Relaxed surfaces of LaTe (Fm-3m)

Miller indices refer to the conventional cell with roughly a = 6.4 Å. A slab's termination, or an adsorbate's site, needn't be the most stable one. Unless it was free, the lattice is the bulk crystal's, which may come from another functional.

A (100) slab with Cl added as an adsorbate (1 Cl, 6 La and 6 Te atoms), relaxed in RPBE with the first 8 atoms held:
13
Lattice="4.6291 4.6291 0 -4.6291 4.6291 0 0 0 22.1866" pbc="T T F"
Te -2.315 2.315 6.381
Te 2.315 2.315 6.381
La 0 0 6.781
La 0 4.629 6.781
Te 0 0 9.843
La -2.315 2.315 9.843
La 2.315 2.315 9.843
Te 0 4.629 9.843
La 0.001 0.001 12.927
Te -2.314 2.315 13.169
Te 2.314 2.314 13.169
La 0.001 4.63 13.335
Cl -0.002 4.627 15.923

A (100) slab with Cl added as an adsorbate (1 Cl, 6 La and 6 Te atoms), relaxed in RPBE with the first 8 atoms held:
13
Lattice="4.6291 4.6291 0 -4.6291 4.6291 0 0 0 22.1866" pbc="T T F"
Te -2.315 2.315 6.381
Te 2.315 2.315 6.381
La 0 0 6.781
La 0 4.629 6.781
Te 0 0 9.843
La -2.315 2.315 9.843
La 2.315 2.315 9.843
Te 0 4.629 9.843
La 0.005 0.341 13.101
La 0.005 4.288 13.101
Te -1.961 6.944 13.053
Te 1.972 6.944 13.054
Cl 0.006 2.315 15.291

A (100) slab with F added as an adsorbate (1 F, 6 La and 6 Te atoms), relaxed in RPBE with the first 8 atoms held:
13
Lattice="4.6291 4.6291 0 -4.6291 4.6291 0 0 0 22.1866" pbc="T T F"
Te -2.315 2.315 6.381
Te 2.315 2.315 6.381
La 0 0 6.781
La 0 4.629 6.781
Te 0 0 9.843
La -2.315 2.315 9.843
La 2.315 2.315 9.843
Te 0 4.629 9.843
La 0.002 4.631 12.915
Te -2.313 2.316 13.186
Te 2.316 2.316 13.187
La 0.001 0.001 13.398
F 0.004 0.004 15.482

A (100) slab with F added as an adsorbate (1 F, 6 La and 6 Te atoms), relaxed in RPBE with the first 8 atoms held:
13
Lattice="4.6291 4.6291 0 -4.6291 4.6291 0 0 0 22.1866" pbc="T T F"
Te -2.315 2.315 6.381
Te 2.315 2.315 6.381
La 0 0 6.781
La 0 4.629 6.781
Te 0 0 9.843
La -2.315 2.315 9.843
La 2.315 2.315 9.843
Te 0 4.629 9.843
La 0 0.418 13.056
La 0 4.211 13.056
Te -1.89 6.944 13.063
Te 1.891 6.944 13.065
F 0.001 2.315 14.544

A (100) slab (6 La and 6 Te atoms), relaxed in RPBE with the first 8 atoms held:
12
Lattice="4.6291 4.6291 0 -4.6291 4.6291 0 0 0 22.1866" pbc="T T F"
Te -2.315 2.315 6.381
Te 2.315 2.315 6.381
La 0 0 6.781
La 0 4.629 6.781
Te 0 0 9.843
La -2.315 2.315 9.843
La 2.315 2.315 9.843
Te 0 4.629 9.843
La 0 0 12.906
La 0 4.629 12.906
Te -2.315 2.315 13.321
Te 2.315 2.315 13.322
